Relaxed structures from a DFT study of these cases:
- a single Ru adatom on TiN(111), with a full layer of NH in the places of the next N
- a 2-atom Ru cluster on TiN(111), with a full layer of NH in the places of the next N
- a 3-atom Ru cluster on TiN(111), with a full layer of NH in the places of the next N
- a 4-atom Ru cluster on TiN(111), with a full layer of NH in the places of the next N
- a 5-atom Ru cluster on TiN(111), with a full layer of NH in the places of the next N
- a 6-atom Ru cluster on TiN(111), with a full layer of NH in the places of the next N

They can include metastable forms and reference structures, such as a clean host or a free molecule. Learned potentials proposed many of the starting structures, and made any amorphous part.

A slab (H12N48O12RuTi48, net moment 1.8 μB), relaxed in r2SCAN+rVV10 with the first 48 atoms held:
121
Lattice="10.3475 0 0 -5.1737 8.9612 0 0 0 28.9" pbc="T T F"
O 1.725 0 2
O 6.898 0 2
O -0.862 1.494 2
O 4.311 1.494 2
O 1.725 2.987 2
O 6.898 2.987 2
O -0.862 4.481 2
O 4.311 4.481 2
O -3.449 5.974 2
O 1.725 5.974 2
O -0.862 7.468 2
O 4.311 7.468 2
Ti 3.449 0 2.95
Ti 8.623 0 2.95
Ti 0.862 1.494 2.95
Ti 6.036 1.494 2.95
Ti -1.725 2.987 2.95
Ti 3.449 2.987 2.95
Ti 0.862 4.481 2.95
Ti 6.036 4.481 2.95
Ti -1.725 5.974 2.95
Ti 3.449 5.974 2.95
Ti -4.312 7.468 2.95
Ti 0.862 7.468 2.95
N 0 0 4.17
N 5.174 0 4.17
N 2.587 1.494 4.17
N 7.761 1.494 4.17
N 0 2.987 4.17
N 5.174 2.987 4.17
N -2.587 4.481 4.17
N 2.587 4.481 4.17
N 0 5.974 4.17
N 5.174 5.974 4.17
N -2.587 7.468 4.17
N 2.587 7.468 4.17
Ti 1.725 0 5.389
Ti 6.898 0 5.389
Ti -0.862 1.494 5.389
Ti 4.311 1.494 5.389
Ti 1.725 2.987 5.389
Ti 6.898 2.987 5.389
Ti -0.862 4.481 5.389
Ti 4.311 4.481 5.389
Ti -3.449 5.974 5.389
Ti 1.725 5.974 5.389
Ti -0.862 7.468 5.389
Ti 4.311 7.468 5.389
N 0.859 1.488 6.607
N 6.039 1.494 6.602
N 3.447 2.989 6.603
N 8.62 2.984 6.602
N 0.865 4.48 6.602
N 6.033 4.486 6.607
N -1.726 5.977 6.602
N 3.451 5.977 6.613
N 0.868 7.467 6.607
N 6.033 7.468 6.613
N -1.726 8.958 6.602
N 3.45 8.959 6.613
Ti 5.172 0.005 7.809
Ti 2.591 1.491 7.809
Ti 7.758 1.497 7.822
Ti -0.004 2.99 7.809
Ti 5.17 2.983 7.809
Ti -2.582 4.481 7.809
Ti 2.584 4.475 7.822
Ti -0.002 5.969 7.809
Ti 5.169 5.981 7.845
Ti -2.582 7.467 7.822
Ti 2.594 7.467 7.845
Ti 5.169 8.953 7.846
N 4.311 1.493 9.035
N 1.721 2.98 9.037
N 6.894 2.993 9.036
N -0.863 4.48 9.035
N -0.855 7.467 9.036
N 6.916 0.006 9.052
N 9.471 1.482 9.052
N 4.297 4.492 9.052
N -3.453 5.992 9.052
N 1.742 5.967 9.052
N 4.311 7.467 9.074
N -3.452 8.943 9.052
Ti 0.877 1.52 10.223
Ti 6.051 4.454 10.223
Ti 0.832 7.467 10.223
Ti 3.443 0.011 10.262
Ti 8.609 0.024 10.349
Ti 6.029 1.483 10.262
Ti -1.713 2.987 10.262
Ti 3.461 2.986 10.262
Ti 0.856 4.491 10.262
Ti -1.731 5.963 10.261
Ti 3.436 5.951 10.349
Ti -4.285 7.468 10.349
N 5.159 0.003 11.334
N 2.596 1.504 11.334
N 0.004 3.001 11.334
N 5.178 2.973 11.334
N -2.578 4.47 11.334
N -0.014 5.971 11.334
N 7.747 1.516 11.365
N 2.573 4.458 11.365
N -2.561 7.468 11.365
N 0.071 0.124 11.498
N 5.245 5.85 11.497
N 2.444 7.467 11.497
Ru 4.312 7.468 12.201
H 5.143 0.025 12.349
H 0.389 0.673 12.298
H 2.628 1.51 12.349
H 5.169 2.947 12.349
H -0.005 3.03 12.349
H -2.548 4.467 12.349
H 5.561 5.299 12.298
H -0.033 5.951 12.349
H 1.809 7.464 12.298
H 7.71 1.583 12.376
H 2.537 4.393 12.376
H -2.484 7.468 12.376

A slab (H12N48O12RuTi48, net moment 1.7 μB), relaxed in r2SCAN+rVV10 with the first 48 atoms held:
121
Lattice="10.3475 0 0 -5.1737 8.9612 0 0 0 28.9" pbc="T T F"
O 1.725 0 2
O 6.898 0 2
O -0.862 1.494 2
O 4.311 1.494 2
O 1.725 2.987 2
O 6.898 2.987 2
O -0.862 4.481 2
O 4.311 4.481 2
O -3.449 5.974 2
O 1.725 5.974 2
O -0.862 7.468 2
O 4.311 7.468 2
Ti 3.449 0 2.95
Ti 8.623 0 2.95
Ti 0.862 1.494 2.95
Ti 6.036 1.494 2.95
Ti -1.725 2.987 2.95
Ti 3.449 2.987 2.95
Ti 0.862 4.481 2.95
Ti 6.036 4.481 2.95
Ti -1.725 5.974 2.95
Ti 3.449 5.974 2.95
Ti -4.312 7.468 2.95
Ti 0.862 7.468 2.95
N 0 0 4.17
N 5.174 0 4.17
N 2.587 1.494 4.17
N 7.761 1.494 4.17
N 0 2.987 4.17
N 5.174 2.987 4.17
N -2.587 4.481 4.17
N 2.587 4.481 4.17
N 0 5.974 4.17
N 5.174 5.974 4.17
N -2.587 7.468 4.17
N 2.587 7.468 4.17
Ti 1.725 0 5.389
Ti 6.898 0 5.389
Ti -0.862 1.494 5.389
Ti 4.311 1.494 5.389
Ti 1.725 2.987 5.389
Ti 6.898 2.987 5.389
Ti -0.862 4.481 5.389
Ti 4.311 4.481 5.389
Ti -3.449 5.974 5.389
Ti 1.725 5.974 5.389
Ti -0.862 7.468 5.389
Ti 4.311 7.468 5.389
N 3.452 0 6.604
N 0.861 1.496 6.604
N 6.034 1.491 6.604
N -1.721 2.987 6.604
N 3.446 2.992 6.608
N 0.864 4.483 6.614
N 6.035 4.484 6.604
N -1.719 5.974 6.608
N 3.446 5.974 6.615
N 0.864 7.465 6.614
N 6.035 7.465 6.604
N 3.446 8.957 6.608
Ti 5.172 0.004 7.825
Ti 2.583 1.49 7.812
Ti 7.757 1.497 7.812
Ti -0.002 2.984 7.825
Ti 5.178 2.989 7.812
Ti 2.583 4.488 7.848
Ti 7.759 4.476 7.812
Ti 0.008 5.974 7.848
Ti 5.178 5.974 7.824
Ti -2.588 7.473 7.812
Ti 2.583 7.461 7.848
Ti -5.169 8.96 7.812
N 1.725 0 9.036
N 4.308 1.499 9.037
N 9.482 1.488 9.037
N 6.898 2.987 9.036
N -3.443 5.974 9.037
N 1.711 2.999 9.053
N -0.845 4.474 9.053
N 4.309 4.499 9.053
N 1.725 5.974 9.074
N -0.845 7.474 9.053
N 4.309 7.45 9.053
N 1.711 8.95 9.053
Ti 8.638 0.026 10.225
Ti 3.464 2.961 10.225
Ti -1.755 5.974 10.225
Ti 0.874 1.493 10.264
Ti 6.048 1.495 10.264
Ti -1.731 2.997 10.264
Ti 0.848 4.457 10.349
Ti 6.031 4.47 10.264
Ti 3.477 5.974 10.348
Ti -4.317 7.479 10.264
Ti 0.848 7.492 10.349
Ti -1.731 8.951 10.264
N 0.009 0.011 11.336
N 2.591 1.48 11.336
N 7.765 1.507 11.336
N 5.183 2.976 11.336
N 7.747 4.478 11.336
N -2.601 7.47 11.336
N 5.16 0.024 11.366
N -0.013 2.964 11.366
N 5.201 5.974 11.366
N 2.658 4.357 11.498
N -0.143 5.974 11.498
N 2.658 7.591 11.498
Ru 1.725 5.974 12.2
H 2.974 3.81 12.301
H -0.774 5.974 12.301
H 2.974 8.138 12.301
H 0.036 0.02 12.351
H 5.129 0.079 12.378
H 2.586 1.455 12.351
H 7.759 1.534 12.351
H -0.044 2.91 12.378
H 5.21 2.97 12.351
H 7.727 4.461 12.351
H 5.265 5.975 12.378
H -2.619 7.491 12.351

A slab (H12N48O12RuTi48), relaxed in RPBE with the first 48 atoms held:
121
Lattice="10.3475 0 0 -5.1737 8.9612 0 0 0 28.9" pbc="T T F"
O 1.725 0 2
O 6.898 0 2
O -0.862 1.494 2
O 4.311 1.494 2
O 1.725 2.987 2
O 6.898 2.987 2
O -0.862 4.481 2
O 4.311 4.481 2
O -3.449 5.974 2
O 1.725 5.974 2
O -0.862 7.468 2
O 4.311 7.468 2
Ti 3.449 0 2.95
Ti 8.623 0 2.95
Ti 0.862 1.494 2.95
Ti 6.036 1.494 2.95
Ti -1.725 2.987 2.95
Ti 3.449 2.987 2.95
Ti 0.862 4.481 2.95
Ti 6.036 4.481 2.95
Ti -1.725 5.974 2.95
Ti 3.449 5.974 2.95
Ti -4.312 7.468 2.95
Ti 0.862 7.468 2.95
N 0 0 4.17
N 5.174 0 4.17
N 2.587 1.494 4.17
N 7.761 1.494 4.17
N 0 2.987 4.17
N 5.174 2.987 4.17
N -2.587 4.481 4.17
N 2.587 4.481 4.17
N 0 5.974 4.17
N 5.174 5.974 4.17
N -2.587 7.468 4.17
N 2.587 7.468 4.17
Ti 1.725 0 5.389
Ti 6.898 0 5.389
Ti -0.862 1.494 5.389
Ti 4.311 1.494 5.389
Ti 1.725 2.987 5.389
Ti 6.898 2.987 5.389
Ti -0.862 4.481 5.389
Ti 4.311 4.481 5.389
Ti -3.449 5.974 5.389
Ti 1.725 5.974 5.389
Ti -0.862 7.468 5.389
Ti 4.311 7.468 5.389
N 8.621 0.004 6.646
N 0.859 1.488 6.642
N 6.036 1.5 6.641
N 3.444 2.984 6.641
N 8.618 2.991 6.641
N 0.862 4.474 6.641
N 6.033 4.487 6.642
N -1.719 5.977 6.641
N 3.447 5.97 6.646
N -4.307 7.468 6.646
N 0.869 7.468 6.642
N -1.719 8.958 6.641
Ti 5.188 0.003 7.883
Ti 2.582 1.48 7.883
Ti 7.754 1.505 7.885
Ti -0.009 2.977 7.883
Ti 5.165 2.998 7.883
Ti -2.591 4.494 7.883
Ti 2.58 4.469 7.885
Ti 0.014 5.972 7.883
Ti 5.167 5.987 7.895
Ti -2.574 7.468 7.885
Ti 2.601 7.468 7.895
Ti 5.167 8.949 7.895
N 6.916 0.004 9.132
N 4.312 1.494 9.115
N 9.473 1.481 9.132
N 1.72 2.98 9.118
N 6.894 2.994 9.118
N -0.862 4.481 9.115
N 4.3 4.494 9.132
N -3.454 5.991 9.132
N 1.742 5.97 9.132
N -0.854 7.468 9.118
N 4.311 7.468 9.121
N -3.454 8.944 9.132
Ti 0.878 1.52 10.327
Ti 6.051 4.454 10.327
Ti 0.831 7.468 10.327
Ti 3.459 0.005 10.37
Ti 8.597 0.046 10.372
Ti 6.027 1.5 10.37
Ti -1.725 2.998 10.37
Ti 3.449 2.977 10.37
Ti 0.854 4.474 10.37
Ti 3.423 5.929 10.373
Ti -1.715 5.97 10.37
Ti -4.259 7.468 10.373
N 5.165 0.004 11.468
N 2.595 1.5 11.468
N 7.746 1.519 11.478
N 0.001 2.997 11.468
N 5.175 2.977 11.468
N -2.579 4.475 11.468
N 2.573 4.456 11.478
N -0.009 5.97 11.468
N -2.558 7.468 11.478
N 0.067 0.115 11.718
N 5.24 5.859 11.717
N 2.455 7.468 11.718
Ru 4.312 7.468 12.239
H 5.164 0.027 12.488
H 0.373 0.645 12.544
H 2.615 1.489 12.488
H 7.739 1.531 12.497
H -0.019 3.008 12.488
H 5.156 2.966 12.488
H 2.565 4.444 12.497
H -2.559 4.485 12.488
H 5.546 5.329 12.543
H -0.009 5.947 12.488
H -2.543 7.468 12.497
H 1.842 7.468 12.543

A slab (H12N48O12RuTi48), relaxed in PBEsol with the first 48 atoms held:
121
Lattice="10.3475 0 0 -5.1737 8.9612 0 0 0 28.9" pbc="T T F"
O 1.725 0 2
O 6.898 0 2
O -0.862 1.494 2
O 4.311 1.494 2
O 1.725 2.987 2
O 6.898 2.987 2
O -0.862 4.481 2
O 4.311 4.481 2
O -3.449 5.974 2
O 1.725 5.974 2
O -0.862 7.468 2
O 4.311 7.468 2
Ti 3.449 0 2.95
Ti 8.623 0 2.95
Ti 0.862 1.494 2.95
Ti 6.036 1.494 2.95
Ti -1.725 2.987 2.95
Ti 3.449 2.987 2.95
Ti 0.862 4.481 2.95
Ti 6.036 4.481 2.95
Ti -1.725 5.974 2.95
Ti 3.449 5.974 2.95
Ti -4.312 7.468 2.95
Ti 0.862 7.468 2.95
N 0 0 4.17
N 5.174 0 4.17
N 2.587 1.494 4.17
N 7.761 1.494 4.17
N 0 2.987 4.17
N 5.174 2.987 4.17
N -2.587 4.481 4.17
N 2.587 4.481 4.17
N 0 5.974 4.17
N 5.174 5.974 4.17
N -2.587 7.468 4.17
N 2.587 7.468 4.17
Ti 1.725 0 5.389
Ti 6.898 0 5.389
Ti -0.862 1.494 5.389
Ti 4.311 1.494 5.389
Ti 1.725 2.987 5.389
Ti 6.898 2.987 5.389
Ti -0.862 4.481 5.389
Ti 4.311 4.481 5.389
Ti -3.449 5.974 5.389
Ti 1.725 5.974 5.389
Ti -0.862 7.468 5.389
Ti 4.311 7.468 5.389
N 8.621 0.003 6.598
N 0.859 1.488 6.596
N 6.036 1.499 6.595
N 3.444 2.985 6.595
N 8.618 2.99 6.595
N 0.863 4.475 6.595
N 6.033 4.486 6.596
N -1.72 5.977 6.595
N 3.448 5.972 6.598
N -4.308 7.468 6.598
N 0.869 7.468 6.596
N -1.72 8.958 6.595
Ti 5.184 0.003 7.804
Ti 2.584 1.483 7.804
Ti 7.756 1.502 7.806
Ti -0.007 2.979 7.804
Ti 5.166 2.995 7.804
Ti -2.59 4.491 7.804
Ti 2.582 4.472 7.806
Ti 0.01 5.972 7.804
Ti 5.168 5.985 7.817
Ti -2.577 7.468 7.806
Ti 2.599 7.468 7.817
Ti 5.168 8.951 7.817
N 6.912 0.006 9.022
N 4.312 1.494 9.01
N 9.474 1.485 9.022
N 1.721 2.981 9.012
N 6.894 2.994 9.012
N -0.862 4.481 9.009
N 4.3 4.49 9.022
N -3.451 5.989 9.022
N 1.738 5.969 9.022
N -0.855 7.468 9.012
N 4.311 7.468 9.008
N -3.451 8.947 9.022
Ti 3.458 0.005 10.23
Ti 8.595 0.048 10.236
Ti 0.876 1.518 10.193
Ti 6.027 1.499 10.23
Ti -1.724 2.997 10.23
Ti 3.449 2.977 10.23
Ti 0.854 4.476 10.23
Ti 6.05 4.457 10.193
Ti 3.422 5.927 10.236
Ti -1.716 5.969 10.231
Ti -4.256 7.468 10.235
Ti 0.834 7.468 10.193
N 5.167 0.003 11.306
N 2.594 1.498 11.306
N 7.746 1.52 11.314
N 0.001 2.995 11.306
N 5.175 2.979 11.306
N -2.58 4.476 11.306
N 2.572 4.455 11.314
N -0.007 5.971 11.306
N -2.557 7.468 11.314
N 0.062 0.106 11.511
N 5.235 5.869 11.511
N 2.464 7.468 11.511
Ru 4.311 7.468 12.038
H 5.158 0.028 12.329
H 0.378 0.652 12.331
H 2.619 1.494 12.329
H 7.746 1.519 12.337
H -0.016 3.015 12.329
H 5.158 2.96 12.329
H -2.555 4.48 12.329
H 2.572 4.455 12.337
H 5.55 5.324 12.331
H -0.016 5.946 12.329
H -2.558 7.468 12.337
H 1.835 7.468 12.331

A slab (H12N48O12Ru2Ti48, net moment 2.8 μB), relaxed in r2SCAN+rVV10 with the first 48 atoms held:
122
Lattice="10.3475 0 0 -5.1737 8.9612 0 0 0 28.9" pbc="T T F"
O 1.725 0 2
O 6.898 0 2
O -0.862 1.494 2
O 4.311 1.494 2
O 1.725 2.987 2
O 6.898 2.987 2
O -0.862 4.481 2
O 4.311 4.481 2
O -3.449 5.974 2
O 1.725 5.974 2
O -0.862 7.468 2
O 4.311 7.468 2
Ti 3.449 0 2.95
Ti 8.623 0 2.95
Ti 0.862 1.494 2.95
Ti 6.036 1.494 2.95
Ti -1.725 2.987 2.95
Ti 3.449 2.987 2.95
Ti 0.862 4.481 2.95
Ti 6.036 4.481 2.95
Ti -1.725 5.974 2.95
Ti 3.449 5.974 2.95
Ti -4.312 7.468 2.95
Ti 0.862 7.468 2.95
N 0 0 4.17
N 5.174 0 4.17
N 2.587 1.494 4.17
N 7.761 1.494 4.17
N 0 2.987 4.17
N 5.174 2.987 4.17
N -2.587 4.481 4.17
N 2.587 4.481 4.17
N 0 5.974 4.17
N 5.174 5.974 4.17
N -2.587 7.468 4.17
N 2.587 7.468 4.17
Ti 1.725 0 5.389
Ti 6.898 0 5.389
Ti -0.862 1.494 5.389
Ti 4.311 1.494 5.389
Ti 1.725 2.987 5.389
Ti 6.898 2.987 5.389
Ti -0.862 4.481 5.389
Ti 4.311 4.481 5.389
Ti -3.449 5.974 5.389
Ti 1.725 5.974 5.389
Ti -0.862 7.468 5.389
Ti 4.311 7.468 5.389
N 3.449 0.004 6.605
N 0.857 1.488 6.606
N 6.033 1.496 6.605
N 3.447 2.991 6.608
N 8.621 2.983 6.607
N 0.861 4.479 6.613
N 6.044 4.482 6.606
N -1.718 5.975 6.607
N 3.452 5.975 6.614
N -4.307 7.468 6.607
N 0.862 7.469 6.611
N 3.445 8.956 6.607
Ti 5.17 0.007 7.833
Ti 2.577 1.5 7.82
Ti 7.756 1.486 7.827
Ti -0.008 2.97 7.825
Ti 5.172 2.998 7.819
Ti -2.574 4.484 7.83
Ti 2.582 4.489 7.837
Ti 0.017 5.976 7.848
Ti 5.193 5.972 7.825
Ti -2.578 7.469 7.827
Ti 2.577 7.454 7.847
Ti 5.165 8.951 7.831
N 1.722 0.002 9.044
N -0.863 1.494 9.045
N 4.314 1.489 9.034
N 6.898 2.99 9.043
N -3.449 5.975 9.045
N -0.86 7.465 9.046
N 1.726 8.957 9.045
N 1.713 3.001 9.056
N -0.845 4.482 9.057
N 4.305 4.497 9.055
N 1.736 5.954 9.106
N 4.302 7.454 9.057
Ti 8.646 0.031 10.246
Ti 3.479 2.935 10.21
Ti -1.763 5.97 10.247
Ti 0.864 1.484 10.28
Ti 6.047 1.491 10.277
Ti 8.619 2.989 10.269
Ti 0.834 4.435 10.263
Ti 6.043 4.474 10.279
Ti 3.504 5.976 10.263
Ti -4.311 7.472 10.269
Ti 0.851 7.488 10.254
Ti -1.728 8.951 10.278
N 0.009 0.009 11.349
N 2.596 1.472 11.345
N 5.19 2.969 11.344
N 7.748 4.477 11.348
N 5.17 0.007 11.353
N 7.763 1.5 11.354
N -0.02 2.972 11.41
N 5.199 5.984 11.41
N -2.592 7.469 11.355
N -0.088 6.064 11.497
N 2.554 7.59 11.495
N 2.688 4.308 11.592
H 3.113 3.575 12.179
H -0.549 6.639 12.206
H 2.289 8.276 12.207
H 5.146 0.047 12.368
H 2.551 1.455 12.36
H 7.775 1.562 12.368
H -0.118 2.754 12.407
H 5.225 2.992 12.359
H -2.546 4.485 12.363
H 5.433 5.955 12.408
H -2.654 7.489 12.369
H 5.138 8.915 12.362
Ru 1.032 4.877 12.682
Ru 3.023 6.028 12.683

A slab (H12N48O12Ru2Ti48, net moment 1.3 μB), relaxed in r2SCAN+rVV10 with the first 48 atoms held:
122
Lattice="10.3475 0 0 -5.1737 8.9612 0 0 0 28.9" pbc="T T F"
O 1.725 0 2
O 6.898 0 2
O -0.862 1.494 2
O 4.311 1.494 2
O 1.725 2.987 2
O 6.898 2.987 2
O -0.862 4.481 2
O 4.311 4.481 2
O -3.449 5.974 2
O 1.725 5.974 2
O -0.862 7.468 2
O 4.311 7.468 2
Ti 3.449 0 2.95
Ti 8.623 0 2.95
Ti 0.862 1.494 2.95
Ti 6.036 1.494 2.95
Ti -1.725 2.987 2.95
Ti 3.449 2.987 2.95
Ti 0.862 4.481 2.95
Ti 6.036 4.481 2.95
Ti -1.725 5.974 2.95
Ti 3.449 5.974 2.95
Ti -4.312 7.468 2.95
Ti 0.862 7.468 2.95
N 0 0 4.17
N 5.174 0 4.17
N 2.587 1.494 4.17
N 7.761 1.494 4.17
N 0 2.987 4.17
N 5.174 2.987 4.17
N -2.587 4.481 4.17
N 2.587 4.481 4.17
N 0 5.974 4.17
N 5.174 5.974 4.17
N -2.587 7.468 4.17
N 2.587 7.468 4.17
Ti 1.725 0 5.389
Ti 6.898 0 5.389
Ti -0.862 1.494 5.389
Ti 4.311 1.494 5.389
Ti 1.725 2.987 5.389
Ti 6.898 2.987 5.389
Ti -0.862 4.481 5.389
Ti 4.311 4.481 5.389
Ti -3.449 5.974 5.389
Ti 1.725 5.974 5.389
Ti -0.862 7.468 5.389
Ti 4.311 7.468 5.389
N 0.862 1.497 6.604
N 6.036 1.49 6.604
N -1.722 2.989 6.604
N 3.447 2.991 6.609
N 0.864 4.484 6.615
N 6.033 4.483 6.604
N -1.72 5.974 6.61
N 3.446 5.974 6.615
N 0.864 7.465 6.615
N 6.033 7.466 6.604
N -1.721 8.959 6.604
N 3.447 8.958 6.609
Ti 0.012 0.002 7.808
Ti 5.169 0.007 7.826
Ti 2.582 1.483 7.809
Ti 7.756 1.504 7.808
Ti -0.004 2.98 7.825
Ti 5.185 2.986 7.809
Ti 2.584 4.485 7.847
Ti 7.753 4.471 7.809
Ti 0.005 5.974 7.847
Ti 5.182 5.974 7.825
Ti -2.595 7.477 7.809
Ti 2.584 7.463 7.847
N 1.724 0 9.043
N 4.304 1.506 9.043
N 9.478 1.481 9.043
N 1.711 2.99 9.044
N 6.898 2.987 9.043
N -0.853 4.47 9.045
N 4.315 4.494 9.045
N -3.435 5.974 9.044
N -0.853 7.478 9.045
N 4.315 7.454 9.045
N 1.711 8.958 9.044
N 1.724 5.974 9.069
Ti 8.64 0.029 10.226
Ti 3.466 2.957 10.226
Ti -1.756 5.974 10.227
Ti 0.878 1.499 10.273
Ti 6.051 1.489 10.273
Ti -1.726 3.003 10.273
Ti 0.857 4.469 10.34
Ti 6.023 4.472 10.274
Ti 3.459 5.974 10.341
Ti 0.856 7.479 10.342
Ti 6.023 7.476 10.274
Ti -1.727 8.945 10.273
N 0 0.004 11.34
N 2.591 1.492 11.34
N 7.765 1.495 11.34
N 5.173 2.982 11.34
N 7.757 4.483 11.34
N -2.59 7.464 11.34
N 5.166 0.014 11.362
N -0.008 2.973 11.361
N 2.62 4.42 11.446
N -0.065 5.973 11.447
N 5.189 5.974 11.362
N 2.622 7.528 11.446
H 2.935 3.879 12.256
H -0.695 5.971 12.253
H 2.94 8.07 12.253
H 0.022 0.038 12.355
H 5.167 0.016 12.378
H 2.609 1.457 12.355
H 7.782 1.533 12.355
H -0.007 2.973 12.377
H 5.195 2.952 12.355
H 7.714 4.479 12.354
Ru 1.733 5.975 12.42
H 5.176 5.976 12.378
H -2.633 7.471 12.355
Ru 1.801 5.968 14.585

A slab (H12N48O12Ru2Ti48), relaxed in r2SCAN+rVV10 with the first 48 atoms held:
122
Lattice="10.3475 0 0 -5.1737 8.9612 0 0 0 28.9" pbc="T T F"
O 1.725 0 2
O 6.898 0 2
O -0.862 1.494 2
O 4.311 1.494 2
O 1.725 2.987 2
O 6.898 2.987 2
O -0.862 4.481 2
O 4.311 4.481 2
O -3.449 5.974 2
O 1.725 5.974 2
O -0.862 7.468 2
O 4.311 7.468 2
Ti 3.449 0 2.95
Ti 8.623 0 2.95
Ti 0.862 1.494 2.95
Ti 6.036 1.494 2.95
Ti -1.725 2.987 2.95
Ti 3.449 2.987 2.95
Ti 0.862 4.481 2.95
Ti 6.036 4.481 2.95
Ti -1.725 5.974 2.95
Ti 3.449 5.974 2.95
Ti -4.312 7.468 2.95
Ti 0.862 7.468 2.95
N 0 0 4.17
N 5.174 0 4.17
N 2.587 1.494 4.17
N 7.761 1.494 4.17
N 0 2.987 4.17
N 5.174 2.987 4.17
N -2.587 4.481 4.17
N 2.587 4.481 4.17
N 0 5.974 4.17
N 5.174 5.974 4.17
N -2.587 7.468 4.17
N 2.587 7.468 4.17
Ti 1.725 0 5.389
Ti 6.898 0 5.389
Ti -0.862 1.494 5.389
Ti 4.311 1.494 5.389
Ti 1.725 2.987 5.389
Ti 6.898 2.987 5.389
Ti -0.862 4.481 5.389
Ti 4.311 4.481 5.389
Ti -3.449 5.974 5.389
Ti 1.725 5.974 5.389
Ti -0.862 7.468 5.389
Ti 4.311 7.468 5.389
N 0.851 1.49 6.612
N 6.042 1.483 6.603
N -1.721 2.981 6.605
N 3.447 2.989 6.595
N 0.864 4.489 6.607
N 6.036 4.484 6.595
N -1.716 5.982 6.612
N 3.444 5.983 6.614
N 0.873 7.47 6.618
N 6.028 7.471 6.607
N -1.721 8.955 6.605
N 3.442 8.953 6.618
Ti 2.597 1.492 7.784
Ti 7.77 1.489 7.832
Ti 0.005 3.009 7.812
Ti 5.177 2.981 7.784
Ti 2.583 4.466 7.801
Ti 7.757 4.471 7.784
Ti 5.189 5.97 7.801
Ti -2.608 7.475 7.812
Ti 0 8.951 7.832
Ti 0.018 5.982 7.855
Ti 2.585 7.471 7.887
Ti 5.158 8.949 7.855
N 4.296 1.506 9.015
N 1.701 2.989 9.036
N 6.895 3.006 9.015
N -0.844 4.49 9.037
N 4.317 4.471 9.009
N -3.439 5.995 9.036
N 1.735 5.959 9.033
N 4.319 7.45 9.033
N -3.466 8.95 9.037
N 9.456 1.474 9.058
N -0.831 7.484 9.058
N 1.73 8.951 9.113
Ti 3.408 0.009 10.241
Ti 0.839 1.489 10.225
Ti 6.008 1.541 10.225
Ti -1.711 3.027 10.241
Ti 3.435 2.969 10.221
Ti 6.059 4.484 10.222
Ti -1.709 5.992 10.225
Ti 3.489 5.904 10.258
Ti 0.871 4.499 10.386
Ti 6.016 7.469 10.385
Ti 8.549 0.056 10.463
Ti 0.85 7.56 10.463
N 5.063 0.1 11.34
N 2.571 1.49 11.314
N 7.73 1.639 11.34
N -0.014 2.988 11.338
N 5.17 2.993 11.311
N -2.575 4.492 11.314
N -2.581 7.48 11.338
N 0.053 0.092 11.492
N 2.62 4.329 11.483
N 5.288 5.869 11.482
N -0.105 5.974 11.493
Ru 1.899 6.109 12.073
Ru 4.108 7.384 12.072
N 2.214 8.114 12.085
H 5.026 0.192 12.349
H 0.407 0.557 12.326
H 2.601 1.48 12.329
H 7.669 1.716 12.349
H 5.171 2.99 12.326
H 2.928 3.787 12.29
H 7.767 4.462 12.329
H 5.605 5.329 12.287
H -0.685 5.9 12.328
H -0.019 2.974 12.353
H -2.567 7.477 12.353
H 1.838 8.764 12.774
